Relaxed structures from a DFT study of interstitial H at the coincidence interface of RuAl(110) with Si-terminated 3C-SiC(111)

They can include metastable forms and reference structures, such as a clean host or a free molecule. Learned potentials proposed many of the starting structures, and made any amorphous part.

A periodic cell (Al64HRu64), relaxed in r2SCAN:
129
Lattice="11.9321 0 0 0 11.9321 0 0 0 11.9321" pbc="T T T"
Ru 5.944 2.971 0.01
Ru 5.944 5.98 0.01
Al 1.487 1.489 1.483
Al 4.461 1.484 1.49
Al 7.454 1.49 1.486
Al 10.438 1.49 1.485
Al 1.488 4.476 1.485
Al 4.462 4.475 1.489
Al 7.45 4.475 1.49
Al 10.437 4.475 1.486
Al 1.487 7.462 1.483
Al 4.461 7.467 1.49
Al 7.453 7.461 1.486
Al 10.438 7.462 1.484
Al 1.488 10.441 1.482
Al 4.468 10.442 1.483
Al 7.452 10.441 1.484
Al 10.435 10.441 1.483
Ru 8.945 0 2.974
Ru 11.928 -0.001 2.974
Ru 2.974 2.982 2.974
Ru 5.957 2.981 2.975
Ru 8.945 2.982 2.974
Ru 11.928 2.983 2.974
Ru 2.974 5.969 2.974
Ru 5.957 5.97 2.974
Ru 8.945 5.969 2.974
Ru 11.928 5.968 2.974
Ru 2.974 8.954 2.974
Ru 5.961 8.953 2.975
Ru 8.945 8.951 2.975
Ru 11.928 8.952 2.974
Ru 2.974 11.929 2.974
Ru 5.961 11.931 2.974
Al 1.487 1.489 4.466
Al 4.461 1.484 4.459
Al 7.454 1.49 4.463
Al 10.438 1.49 4.464
Al 1.488 4.476 4.464
Al 4.462 4.476 4.46
Al 7.45 4.476 4.459
Al 10.437 4.476 4.463
Al 1.487 7.462 4.466
Al 4.461 7.467 4.459
Al 7.453 7.461 4.463
Al 10.438 7.461 4.464
Al 1.488 10.442 4.466
Al 4.467 10.442 4.466
Al 7.452 10.442 4.465
Al 10.435 10.441 4.466
Ru 5.944 2.971 5.939
Ru 5.944 5.98 5.939
Ru 2.978 0 5.96
Ru 5.96 -0.001 5.956
Ru 8.943 -0.001 5.956
Ru 0 2.983 5.953
Ru 2.977 2.983 5.958
Ru 8.948 2.982 5.952
Ru 0 5.968 5.953
Ru 2.977 5.968 5.957
Ru 8.948 5.969 5.952
Ru 2.978 8.951 5.96
Ru 5.959 8.952 5.956
Ru 8.943 8.952 5.955
Ru 11.93 8.955 5.956
Ru 11.93 11.928 5.956
Al 7.4 4.475 7.346
Al 7.444 1.493 7.437
Al 10.45 1.482 7.432
Al 4.471 4.476 7.445
Al 10.45 4.476 7.435
Al 7.444 7.459 7.437
Al 10.45 7.469 7.432
Al 7.456 10.442 7.449
Al 1.486 1.493 7.45
Al 4.471 1.491 7.453
Al 1.487 4.476 7.451
Al 1.487 7.458 7.45
Al 4.47 7.46 7.453
Al 1.487 10.442 7.451
Al 4.47 10.442 7.451
Al 10.432 10.441 7.454
Ru 2.978 0.001 8.941
Ru 5.965 0.001 8.94
Ru 8.942 0.013 8.941
Ru 8.962 2.937 8.941
Ru 2.982 2.984 8.941
Ru 5.966 2.989 8.94
Ru 11.928 2.983 8.941
H 8.321 4.475 8.941
Ru 2.982 5.967 8.941
Ru 5.966 5.962 8.94
Ru 8.962 6.014 8.941
Ru 11.928 5.968 8.941
Ru 8.941 8.938 8.941
Ru 2.979 8.95 8.941
Ru 5.964 8.951 8.94
Ru 11.93 8.952 8.941
Ru 11.929 11.931 8.941
Al 1.487 1.493 10.431
Al 4.471 1.491 10.428
Al 7.443 1.493 10.444
Al 10.45 1.482 10.449
Al 1.488 4.476 10.431
Al 4.471 4.476 10.436
Al 10.45 4.476 10.447
Al 1.487 7.458 10.431
Al 4.471 7.46 10.428
Al 7.443 7.459 10.444
Al 10.449 7.469 10.449
Al 1.488 10.442 10.43
Al 4.471 10.442 10.43
Al 7.455 10.441 10.432
Al 10.432 10.441 10.428
Al 7.399 4.476 10.535
Ru 2.978 0 11.921
Ru 8.943 -0.001 11.925
Ru 0 2.983 11.928
Ru 2.977 2.983 11.924
Ru 8.948 2.982 11.929
Ru 0 5.968 11.928
Ru 2.978 5.968 11.924
Ru 8.948 5.969 11.929
Ru 2.978 8.951 11.921
Ru 5.959 8.952 11.925
Ru 8.943 8.952 11.926
Ru 11.93 8.955 11.925
Ru 5.96 11.931 11.925
Ru 11.93 11.928 11.925

A periodic cell (Al64HRu64), relaxed in r2SCAN:
129
Lattice="11.9321 0 0 0 11.9321 0 0 0 11.9321" pbc="T T T"
Ru 0.002 0.002 0.001
Ru 2.985 0.003 0.002
Ru 5.967 0.003 -0.001
Ru 0.003 2.983 0.002
Ru 2.984 2.983 0.003
Ru 5.966 2.986 0.003
Ru 8.952 2.986 0.003
Ru 0.005 5.969 0.006
Ru 2.981 5.969 0.006
Ru 5.966 5.968 0.007
Ru 8.952 5.969 0.007
Ru 0.003 8.954 0.003
Ru 2.984 8.954 0.003
Ru 5.966 8.952 0.003
Ru 8.952 8.951 0.003
Al 1.493 1.492 1.493
Al 4.476 1.492 1.494
Al 7.459 1.493 1.493
Al 10.442 1.493 1.493
Al 1.493 4.476 1.492
Al 4.473 4.477 1.494
Al 7.459 4.478 1.493
Al 10.445 4.477 1.493
Al 1.493 7.461 1.493
Al 4.473 7.46 1.494
Al 7.459 7.459 1.493
Al 10.445 7.46 1.493
Al 1.493 10.445 1.493
Al 4.476 10.445 1.494
Al 7.459 10.445 1.493
Al 10.441 10.444 1.493
Ru 0.003 0.002 2.982
Ru 2.982 0.002 2.983
Ru 5.967 0.003 2.985
Ru 8.951 0.002 2.985
Ru 0.006 2.987 2.982
Ru 2.98 2.987 2.983
Ru 5.966 2.99 2.981
Ru 8.952 2.99 2.981
Ru 0.003 5.968 2.985
Ru 2.983 5.968 2.985
Ru 5.966 5.968 2.985
Ru 8.952 5.968 2.985
Ru 5.966 8.947 2.98
Ru 8.952 8.947 2.981
Ru 0.006 8.95 2.982
Ru 2.98 8.95 2.983
Al 1.492 1.489 4.48
Al 4.466 1.51 4.464
Al 7.459 1.508 4.463
Al 10.452 1.51 4.464
Al 1.493 4.477 4.477
Al 4.473 4.479 4.474
Al 7.459 4.479 4.475
Al 10.445 4.478 4.474
Al 1.493 7.46 4.477
Al 4.473 7.458 4.474
Al 7.459 7.458 4.475
Al 10.445 7.459 4.474
Al 1.492 10.448 4.48
Al 4.466 10.427 4.464
Al 7.459 10.429 4.463
Al 10.452 10.428 4.464
Ru 2.996 0.003 5.97
Ru 5.921 0.002 5.953
Ru 8.997 0.003 5.952
Ru 11.922 0.002 5.971
Ru 0.003 2.988 5.97
Ru 2.982 2.987 5.969
Ru 5.965 2.991 5.965
Ru 8.953 2.991 5.965
Ru 0.003 5.968 5.968
Ru 2.983 5.968 5.968
Ru 5.966 5.968 5.968
Ru 8.952 5.969 5.968
Ru 0.003 8.95 5.969
Ru 2.982 8.95 5.969
Ru 5.965 8.945 5.965
Ru 8.953 8.946 5.965
H 7.459 0.003 6.599
Al 1.493 1.493 7.456
Al 4.476 1.505 7.468
Al 10.443 1.505 7.469
Al 7.459 1.599 7.512
Al 1.493 4.478 7.461
Al 4.473 4.48 7.459
Al 7.459 4.483 7.463
Al 10.445 4.48 7.459
Al 1.493 7.459 7.461
Al 4.473 7.457 7.459
Al 7.459 7.454 7.463
Al 10.445 7.457 7.459
Al 7.459 10.338 7.512
Al 1.493 10.444 7.457
Al 4.476 10.432 7.469
Al 10.443 10.432 7.469
Ru 0.002 0.003 8.948
Ru 2.984 0.003 8.948
Ru 5.974 0.003 8.946
Ru 8.944 0.002 8.946
Ru 0.003 2.987 8.953
Ru 2.983 2.987 8.953
Ru 5.954 3.004 8.969
Ru 8.964 3.003 8.969
Ru 0.004 5.969 8.952
Ru 2.982 5.968 8.952
Ru 5.965 5.968 8.956
Ru 8.953 5.969 8.956
Ru 5.954 8.934 8.969
Ru 8.964 8.934 8.969
Ru 0.004 8.95 8.953
Ru 2.983 8.95 8.953
Al 1.493 1.492 10.442
Al 4.475 1.49 10.442
Al 7.459 1.498 10.443
Al 10.443 1.49 10.442
Al 1.493 4.476 10.445
Al 1.493 7.461 10.445
Al 1.493 10.445 10.442
Al 4.475 10.447 10.442
Al 7.459 10.44 10.443
Al 10.443 10.447 10.442
Al 4.467 4.483 10.452
Al 7.459 4.483 10.451
Al 10.451 4.483 10.452
Al 4.467 7.454 10.452
Al 7.459 7.455 10.451
Al 10.451 7.454 10.452
Ru 8.95 0.003 11.931

A periodic cell (Al78C80HRu78Si80), relaxed in r2SCAN with the first 66 atoms held:
317
Lattice="-8.9482 8.4365 0 -5.9655 -12.6547 0 -0.5415 -0.1772 22.9711" pbc="T T T"
Si -8.289 -10.577 20.204
Si -5.266 -9.76 20.234
Si -10.53 -8.459 20.198
Si -4.512 -6.818 20.2
Si -12.781 -6.377 20.186
Si -9.772 -5.571 20.23
Si -6.78 -4.674 20.187
Si -14.988 -4.277 20.176
Si -3.815 -3.89 20.176
Si -11.979 -3.455 20.225
Si -9.026 -2.583 20.207
Si -6.049 -1.75 20.206
Si -3.044 -0.958 20.249
Si -11.249 -0.465 20.199
Si -8.294 0.38 20.213
Si -5.274 1.254 20.211
Si -10.504 2.497 20.154
Si -7.533 3.328 20.23
Si -9.776 5.386 20.202
Si -7.515 -7.658 20.253
C -7.003 -9.369 20.807
C -9.242 -7.257 20.842
C -3.278 -5.556 20.793
C -11.516 -5.171 20.834
C -8.513 -4.281 20.769
C -5.529 -3.414 20.829
C -2.553 -2.675 20.818
C -10.742 -2.168 20.755
C -12.961 -0.067 20.777
C -10.011 0.809 20.804
C -7.011 1.589 20.839
C -9.258 3.713 20.79
C -6.299 4.602 20.774
C -8.579 6.693 20.828
C -6.235 -6.356 20.936
C -13.73 -3.068 20.883
C -7.768 -1.312 20.882
C -4.812 -0.457 20.858
C -1.851 0.372 20.894
C -4.04 2.533 20.858
Ru -6.372 -0.106 22.499
Ru -6.388 -4.475 22.636
Ru -15.377 -4.432 22.608
Ru -3.488 -0.151 22.619
Ru -9.481 -8.559 22.699
Ru -6.478 -8.618 22.744
Ru -3.326 -4.41 22.695
Ru -9.369 -4.341 22.678
Ru -9.439 -0.077 22.74
Al -11.008 1.851 22.734
Al -10.937 -6.439 22.801
Ru -12.351 -4.352 22.76
Al -4.968 -2.362 22.795
Al -2.024 -2.256 22.817
Al -10.909 -2.214 22.808
Al -7.884 -2.237 22.832
Al -7.847 1.945 22.787
Ru -6.439 4.141 22.818
Al -7.944 6.161 22.79
Al -7.885 -10.7 22.891
Al -7.975 -6.51 22.857
Al -4.991 -6.472 22.894
Al -13.923 -2.303 22.874
Ru -12.575 -0.149 22.872
Al -4.851 2.02 22.853
Ru -9.382 3.953 22.886
Al -7.37 -4.183 1.828
Al -4.39 -4.203 1.835
Ru -5.88 -2.084 1.835
Al -4.422 0.021 1.849
Ru -8.901 2.182 1.819
Ru -8.886 6.323 1.835
Ru -5.906 -10.545 1.909
Al -10.322 -8.41 1.905
Al -7.415 -8.408 1.863
Ru -11.861 -6.303 1.896
Ru -8.899 -6.27 1.889
Ru -5.918 -6.302 1.929
Al -13.362 -4.201 1.897
Al -10.404 -4.169 1.908
Ru -11.873 -2.057 1.888
Ru -8.869 -2.084 1.858
Ru -2.934 -2.062 1.863
Al -10.332 0.021 1.904
Al -7.376 0.03 1.858
Al -1.398 0.002 1.887
Ru -11.867 2.106 1.903
Ru -5.879 2.128 1.853
Ru -2.896 2.098 1.905
Al -4.478 -8.419 1.984
Al -7.352 4.249 1.988
Al -10.454 4.256 1.952
Al -7.373 -10.539 4.033
Ru -8.867 -8.422 3.988
Ru -5.927 -8.421 4.02
Al -10.376 -6.303 4.007
Al -7.401 -6.298 4.011
Al -4.408 -6.31 4.035
Ru -14.849 -4.21 3.993
Ru -11.883 -4.196 3.993
Ru -8.877 -4.184 3.964
Ru -5.89 -4.187 3.957
Ru -2.945 -4.194 4.002
Al -13.366 -2.082 4.028
Al -10.38 -2.077 3.993
Al -7.384 -2.077 3.981
Al -4.4 -2.079 4.003
Al -1.429 -2.092 3.998
Ru -11.864 0.032 4.015
Ru -8.879 0.038 3.974
Ru -5.898 0.023 3.957
Ru -2.912 0.014 3.986
Al -10.372 2.138 4.011
Al -7.413 2.138 3.976
Al -4.407 2.126 4.003
Ru -8.904 4.241 3.999
Ru -5.882 4.236 3.996
Al -7.409 6.339 3.994
Al -10.378 -4.19 6.045
Al -7.391 -4.188 6.045
Al -10.372 -8.419 6.074
Al -7.385 -8.426 6.11
Al -4.419 -8.405 6.113
Ru -11.891 -6.299 6.1
Ru -8.873 -6.305 6.098
Ru -5.906 -6.307 6.139
Al -13.38 -4.19 6.102
Al -4.406 -4.196 6.105
Ru -11.876 -2.069 6.132
Ru -8.896 -2.078 6.088
Ru -5.893 -2.093 6.098
Al -10.377 0.036 6.101
Al -7.398 0.024 6.073
Al -4.404 0.012 6.067
Al -1.421 0.013 6.111
Ru -8.896 2.147 6.139
Ru -5.924 2.129 6.081
Ru -2.909 2.107 6.109
Al -10.386 4.241 6.113
Al -7.406 4.239 6.065
Ru -8.893 6.341 6.144
Ru -5.895 -10.526 6.165
Ru -2.899 -2.092 6.15
Ru -11.863 2.148 6.151
Al -10.362 -6.316 8.147
Ru -8.9 -4.2 8.121
Al -7.405 -2.085 8.144
Ru -5.877 0.002 8.149
Al -4.444 2.125 8.11
Al -7.401 -10.546 8.244
Ru -8.883 -8.433 8.165
Ru -14.859 -4.225 8.242
Ru -11.852 -4.196 8.159
Ru -5.932 -4.239 8.181
Al -4.397 -2.13 8.227
Al -10.408 -2.05 8.203
Ru -8.887 0.044 8.197
Ru -2.935 -0.027 8.238
Ru -11.887 0.093 8.24
Al -7.379 2.132 8.236
Ru -8.87 4.264 8.232
Ru -5.935 4.259 8.152
Ru -5.901 -8.385 8.254
Al -7.421 -6.336 8.257
Al -4.424 -6.294 8.289
Ru -2.905 -4.19 8.27
Al -13.328 -2.07 8.28
Al -1.422 -2.093 8.341
Al -10.36 2.151 8.314
Al -7.405 6.375 8.283
Al -10.413 -8.419 10.104
Al -7.503 -4.26 10.129
Al -7.442 -8.503 10.195
Al -4.516 -4.212 10.153
Al -13.25 -4.118 10.182
Al -10.326 -4.104 10.179
Al -7.302 0.041 10.181
Al -10.409 0.095 10.228
Al -10.261 4.213 10.224
Al -7.358 4.267 10.204
Al -4.427 -8.44 10.282
Ru -11.817 -6.301 10.345
Ru -8.89 -2.057 10.284
Ru -5.959 -2.11 10.287
Al -4.445 -0.111 10.274
Al -1.491 0.046 10.256
Ru -5.744 2.091 10.327
Ru -3.003 2.102 10.338
Ru -5.884 -10.545 10.368
Ru -9.046 -6.299 10.366
Ru -11.802 -2.055 10.451
Ru -8.776 2.081 10.533
Ru -11.968 2.215 10.642
Ru -6.081 -6.294 10.827
Ru -8.824 6.538 10.775
Ru -2.907 -2.3 10.852
H -7.469 -2.594 11.092
Si -10.398 2.402 12.53
Si -8.296 -10.54 12.6
Si -5.362 -9.772 12.586
Si -4.502 -6.831 12.608
Si -12.734 -6.386 12.555
Si -9.748 -5.509 12.571
Si -15.006 -4.195 12.621
Si -11.998 -3.296 12.615
Si -9.056 -2.514 12.645
Si -6.042 -1.654 12.61
Si -11.32 -0.582 12.637
Si -5.352 1.328 12.624
Si -7.609 3.246 12.613
Si -10.566 -8.495 12.67
Si -7.588 -7.584 12.654
Si -6.775 -4.643 12.692
Si -3.848 -3.784 12.651
Si -3.115 -0.775 12.704
Si -8.329 0.48 12.657
Si -9.808 5.431 12.666
C -3.275 -5.51 13.134
C -6.28 -6.361 13.21
C -11.508 -5.062 13.192
C -2.584 -2.521 13.215
C -8.523 6.718 13.171
C -7.07 -9.279 13.287
C -9.314 -7.206 13.288
C -8.518 -4.23 13.269
C -5.547 -3.377 13.303
C -13.75 -2.99 13.308
C -7.782 -1.249 13.281
C -4.83 -0.381 13.303
C -13.041 -0.077 13.276
C -1.818 0.422 13.29
C -10.075 0.739 13.308
C -4.061 2.511 13.343
C -9.317 3.757 13.296
C -6.346 4.574 13.251
C -10.741 -2.167 13.414
C -7.058 1.65 13.387
Si -3.296 -5.541 15.106
Si -11.517 -5.092 15.121
Si -8.538 6.704 15.132
Si -7.059 -9.299 15.173
Si -9.291 -7.208 15.18
Si -6.284 -6.373 15.159
Si -8.53 -4.243 15.163
Si -5.555 -3.397 15.178
Si -13.759 -2.988 15.176
Si -2.595 -2.549 15.162
Si -10.761 -2.155 15.237
Si -7.789 -1.275 15.171
Si -4.822 -0.415 15.185
Si -13.022 -0.06 15.162
Si -1.826 0.407 15.179
Si -10.042 0.775 15.178
Si -7.05 1.657 15.221
Si -4.059 2.508 15.209
Si -9.3 3.751 15.166
Si -6.317 4.591 15.15
C -5.033 -5.111 15.741
C -11.041 4.184 15.749
C -6.546 -10.995 15.799
C -8.776 -8.885 15.83
C -5.797 -8.056 15.796
C -11.034 -6.786 15.768
C -8.021 -5.948 15.774
C -13.262 -4.695 15.761
C -10.264 -3.861 15.816
C -7.282 -2.983 15.796
C -4.31 -2.126 15.788
C -12.512 -1.739 15.817
C -1.327 -1.308 15.761
C -9.513 -0.89 15.832
C -6.542 -0.032 15.839
C -3.552 0.81 15.826
C -11.778 1.217 15.768
C -8.802 2.062 15.802
C -5.799 2.922 15.821
C -8.05 5.017 15.771
Si -6.544 -10.998 17.686
Si -8.776 -8.885 17.712
Si -5.79 -8.066 17.7
Si -11.029 -6.793 17.672
Si -8.023 -5.957 17.686
Si -5.04 -5.118 17.655
Si -13.258 -4.691 17.665
Si -10.267 -3.855 17.704
Si -7.285 -2.991 17.683
Si -4.308 -2.148 17.687
Si -12.503 -1.737 17.698
Si -1.327 -1.321 17.68
Si -9.518 -0.885 17.698
Si -6.542 -0.032 17.712
Si -3.556 0.806 17.708
Si -11.767 1.21 17.665
Si -8.783 2.058 17.683
Si -5.795 2.924 17.695
Si -11.032 4.17 17.659
Si -8.042 5.005 17.675
C -8.274 -10.592 18.325
C -5.284 -9.768 18.323
C -10.514 -8.47 18.303
C -7.509 -7.631 18.34
C -4.547 -6.798 18.302
C -12.773 -6.379 18.291
C -9.766 -5.551 18.319
C -6.768 -4.695 18.287
C -15.003 -4.265 18.29
C -3.813 -3.847 18.277
C -12.014 -3.443 18.312
C -9.006 -2.582 18.315
C -6.035 -1.73 18.322
C -3.061 -0.897 18.337
C -11.253 -0.471 18.292
C -8.275 0.372 18.325
C -5.283 1.233 18.328
C -10.523 2.476 18.271
C -7.531 3.311 18.312
C -9.778 5.423 18.288

A periodic cell (Al78C80HRu78Si80), relaxed in r2SCAN with the first 66 atoms held:
317
Lattice="-8.9482 8.4365 0 -5.9655 -12.6547 0 -0.5415 -0.1772 22.9711" pbc="T T T"
Si -8.289 -10.577 20.204
Si -5.266 -9.76 20.234
Si -10.53 -8.459 20.198
Si -4.512 -6.818 20.2
Si -12.781 -6.377 20.186
Si -9.772 -5.571 20.23
Si -6.78 -4.674 20.187
Si -14.988 -4.277 20.176
Si -3.815 -3.89 20.176
Si -11.979 -3.455 20.225
Si -9.026 -2.583 20.207
Si -6.049 -1.75 20.206
Si -3.044 -0.958 20.249
Si -11.249 -0.465 20.199
Si -8.294 0.38 20.213
Si -5.274 1.254 20.211
Si -10.504 2.497 20.154
Si -7.533 3.328 20.23
Si -9.776 5.386 20.202
Si -7.515 -7.658 20.253
C -7.003 -9.369 20.807
C -9.242 -7.257 20.842
C -3.278 -5.556 20.793
C -11.516 -5.171 20.834
C -8.513 -4.281 20.769
C -5.529 -3.414 20.829
C -2.553 -2.675 20.818
C -10.742 -2.168 20.755
C -12.961 -0.067 20.777
C -10.011 0.809 20.804
C -7.011 1.589 20.839
C -9.258 3.713 20.79
C -6.299 4.602 20.774
C -8.579 6.693 20.828
C -6.235 -6.356 20.936
C -13.73 -3.068 20.883
C -7.768 -1.312 20.882
C -4.812 -0.457 20.858
C -1.851 0.372 20.894
C -4.04 2.533 20.858
Ru -6.372 -0.106 22.499
Ru -6.388 -4.475 22.636
Ru -15.377 -4.432 22.608
Ru -3.488 -0.151 22.619
Ru -9.481 -8.559 22.699
Ru -6.478 -8.618 22.744
Ru -3.326 -4.41 22.695
Ru -9.369 -4.341 22.678
Ru -9.439 -0.077 22.74
Al -11.008 1.851 22.734
Al -10.937 -6.439 22.801
Ru -12.351 -4.352 22.76
Al -4.968 -2.362 22.795
Al -2.024 -2.256 22.817
Al -10.909 -2.214 22.808
Al -7.884 -2.237 22.832
Al -7.847 1.945 22.787
Ru -6.439 4.141 22.818
Al -7.944 6.161 22.79
Al -7.885 -10.7 22.891
Al -7.975 -6.51 22.857
Al -4.991 -6.472 22.894
Al -13.923 -2.303 22.874
Ru -12.575 -0.149 22.872
Al -4.851 2.02 22.853
Ru -9.382 3.953 22.886
Al -7.363 -4.18 1.829
Al -4.382 -4.2 1.835
Ru -5.875 -2.08 1.834
Al -4.415 0.023 1.849
Ru -8.893 2.186 1.822
Ru -8.88 6.325 1.834
Ru -5.9 -10.542 1.909
Al -10.315 -8.407 1.904
Al -7.409 -8.406 1.862
Ru -11.854 -6.299 1.895
Ru -8.892 -6.266 1.888
Ru -5.911 -6.298 1.929
Al -13.353 -4.199 1.898
Al -10.396 -4.166 1.908
Ru -11.866 -2.055 1.886
Ru -8.863 -2.082 1.857
Ru -2.928 -2.059 1.862
Al -10.323 0.024 1.903
Al -7.368 0.032 1.857
Al -1.39 0.004 1.887
Ru -11.859 2.11 1.902
Ru -5.873 2.132 1.855
Ru -2.89 2.101 1.905
Al -4.47 -8.415 1.983
Al -10.447 4.259 1.953
Al -7.345 4.252 1.987
Al -7.363 -10.533 4.034
Ru -8.855 -8.416 3.985
Ru -5.911 -8.416 4.017
Al -10.363 -6.297 4.004
Al -7.386 -6.292 4.011
Al -4.393 -6.304 4.033
Ru -14.834 -4.204 3.992
Ru -11.866 -4.191 3.994
Ru -8.862 -4.178 3.964
Ru -5.876 -4.181 3.959
Ru -2.931 -4.189 4.003
Al -13.344 -2.077 4.027
Al -10.365 -2.07 3.987
Al -7.37 -2.07 3.98
Al -4.386 -2.073 3.999
Al -1.414 -2.087 3.998
Ru -11.846 0.04 4.011
Ru -8.862 0.046 3.974
Ru -5.885 0.029 3.957
Ru -2.897 0.019 3.985
Al -10.356 2.144 4.013
Al -7.396 2.143 3.985
Al -4.393 2.13 4.009
Ru -8.887 4.245 4.001
Ru -5.869 4.241 3.995
Al -7.393 6.345 3.992
Al -10.352 -4.184 6.048
Al -7.371 -4.18 6.048
Ru -5.867 -10.517 6.15
Al -10.356 -8.413 6.072
Al -7.363 -8.417 6.101
Al -4.386 -8.398 6.102
Ru -11.868 -6.29 6.098
Ru -8.855 -6.294 6.095
Ru -5.883 -6.298 6.137
Al -13.353 -4.182 6.101
Al -4.389 -4.188 6.109
Ru -11.837 -2.064 6.133
Ru -8.88 -2.066 6.087
Ru -5.87 -2.085 6.094
Ru -2.882 -2.086 6.145
Al -10.355 0.048 6.098
Al -7.373 0.035 6.075
Al -4.385 0.02 6.067
Al -1.396 0.02 6.109
Ru -5.899 2.135 6.096
Ru -2.891 2.114 6.116
Ru -8.874 2.156 6.147
Al -7.38 4.245 6.071
Al -10.366 4.251 6.115
Ru -8.866 6.346 6.14
Ru -11.842 2.159 6.151
Al -10.338 -6.304 8.149
Ru -8.872 -4.184 8.129
Al -7.39 -2.07 8.123
Al -4.416 2.135 8.143
Al -7.354 -10.536 8.215
Ru -8.854 -8.418 8.151
Ru -5.86 -8.369 8.23
Al -7.396 -6.304 8.25
Ru -14.822 -4.22 8.238
Ru -11.814 -4.186 8.162
Ru -5.913 -4.222 8.186
Al -13.281 -2.06 8.246
Al -4.372 -2.116 8.232
Al -10.359 -2.033 8.241
Ru -5.844 0.011 8.156
Ru -2.904 -0.02 8.232
Ru -11.849 0.105 8.238
Ru -8.859 0.067 8.196
Ru -8.844 4.274 8.235
Ru -5.902 4.271 8.161
Al -4.397 -6.275 8.287
Ru -2.882 -4.177 8.272
Al -1.393 -2.087 8.326
Al -7.346 2.145 8.251
Al -10.339 2.166 8.323
Al -7.37 6.382 8.284
Al -10.361 -8.429 10.113
Al -7.4 -8.383 10.136
Al -7.491 -4.19 10.171
Al -4.499 -4.187 10.152
Al -13.209 -4.133 10.18
Al -10.287 -4.067 10.191
Ru -5.963 -2.088 10.249
Al -1.449 0.02 10.231
Al -10.373 0.087 10.234
Al -7.262 0.071 10.188
Al -10.236 4.222 10.227
Al -7.331 4.274 10.209
Ru -5.813 -10.528 10.336
Al -4.393 -8.41 10.275
Ru -8.8 -2.035 10.304
Al -4.412 -0.08 10.277
Ru -2.899 2.116 10.333
Ru -11.779 -6.303 10.357
Ru -9.025 -6.284 10.36
Ru -5.728 2.117 10.354
Ru -11.799 -2.044 10.45
Ru -8.76 2.091 10.537
Ru -11.952 2.235 10.646
Ru -6.053 -6.265 10.807
Ru -8.8 6.546 10.793
Ru -2.884 -2.296 10.855
H -7.34 -10.082 11.019
Si -10.409 2.401 12.532
Si -5.379 -9.775 12.586
Si -7.615 -7.586 12.646
Si -4.52 -6.83 12.608
Si -12.748 -6.393 12.556
Si -9.763 -5.524 12.571
Si -15.022 -4.209 12.632
Si -3.865 -3.788 12.648
Si -12.011 -3.302 12.613
Si -9.057 -2.546 12.626
Si -6.085 -1.661 12.573
Si -11.333 -0.59 12.633
Si -5.387 1.321 12.634
Si -7.631 3.239 12.616
Si -8.394 -10.549 12.677
Si -10.602 -8.513 12.673
Si -6.8 -4.636 12.674
Si -3.14 -0.785 12.702
Si -8.351 0.475 12.656
Si -9.823 5.427 12.669
C -3.292 -5.514 13.134
C -6.303 -6.361 13.199
C -11.525 -5.069 13.192
C -2.601 -2.527 13.216
C -8.54 6.711 13.181
C -7.102 -9.291 13.281
C -9.34 -7.224 13.289
C -8.538 -4.25 13.281
C -5.569 -3.376 13.286
C -13.768 -2.995 13.304
C -7.808 -1.256 13.267
C -4.859 -0.393 13.291
C -13.058 -0.08 13.272
C -1.843 0.416 13.291
C -10.094 0.735 13.308
C -9.334 3.755 13.303
C -6.372 4.569 13.26
C -10.746 -2.177 13.404
C -7.086 1.643 13.396
C -4.117 2.505 13.388
Si -3.309 -5.543 15.105
Si -11.529 -5.097 15.121
Si -8.55 6.7 15.137
Si -7.075 -9.302 15.169
Si -9.307 -7.216 15.18
Si -6.298 -6.374 15.151
Si -8.545 -4.253 15.166
Si -5.57 -3.397 15.165
Si -13.773 -2.991 15.175
Si -2.607 -2.553 15.162
Si -10.772 -2.161 15.23
Si -7.808 -1.283 15.166
Si -4.84 -0.423 15.178
Si -13.036 -0.062 15.159
Si -1.84 0.402 15.184
Si -10.057 0.772 15.177
Si -7.069 1.652 15.228
Si -4.088 2.504 15.236
Si -9.314 3.749 15.171
Si -6.335 4.587 15.157
C -5.047 -5.111 15.734
C -6.559 -10.998 15.797
C -8.791 -8.891 15.835
C -5.812 -8.058 15.791
C -11.048 -6.79 15.771
C -8.034 -5.956 15.774
C -13.274 -4.697 15.761
C -10.278 -3.865 15.817
C -7.295 -2.988 15.791
C -4.323 -2.131 15.783
C -12.523 -1.742 15.812
C -1.339 -1.312 15.763
C -9.528 -0.894 15.83
C -6.558 -0.039 15.835
C -3.569 0.802 15.829
C -11.792 1.214 15.768
C -8.819 2.059 15.806
C -5.824 2.919 15.836
C -11.054 4.181 15.751
C -8.065 5.014 15.778
Si -6.551 -11 17.686
Si -8.784 -8.888 17.715
Si -5.798 -8.067 17.697
Si -11.036 -6.795 17.673
Si -8.031 -5.96 17.685
Si -5.049 -5.119 17.651
Si -13.265 -4.693 17.665
Si -10.275 -3.857 17.703
Si -7.292 -2.994 17.68
Si -4.316 -2.151 17.684
Si -12.51 -1.739 17.695
Si -1.335 -1.323 17.682
Si -9.526 -0.888 17.696
Si -6.551 -0.036 17.71
Si -3.565 0.801 17.71
Si -11.776 1.208 17.665
Si -8.793 2.055 17.686
Si -5.808 2.923 17.704
Si -11.04 4.168 17.66
Si -8.051 5.003 17.679
C -8.281 -10.595 18.325
C -5.291 -9.769 18.321
C -10.522 -8.473 18.305
C -7.515 -7.633 18.341
C -4.555 -6.799 18.3
C -12.78 -6.38 18.292
C -9.772 -5.553 18.319
C -6.775 -4.697 18.286
C -15.009 -4.266 18.29
C -3.82 -3.849 18.276
C -12.02 -3.444 18.312
C -9.012 -2.584 18.314
C -6.042 -1.733 18.321
C -3.068 -0.901 18.337
C -11.26 -0.473 18.291
C -8.282 0.369 18.324
C -5.291 1.23 18.329
C -10.531 2.474 18.272
C -7.542 3.309 18.317
C -9.785 5.421 18.29
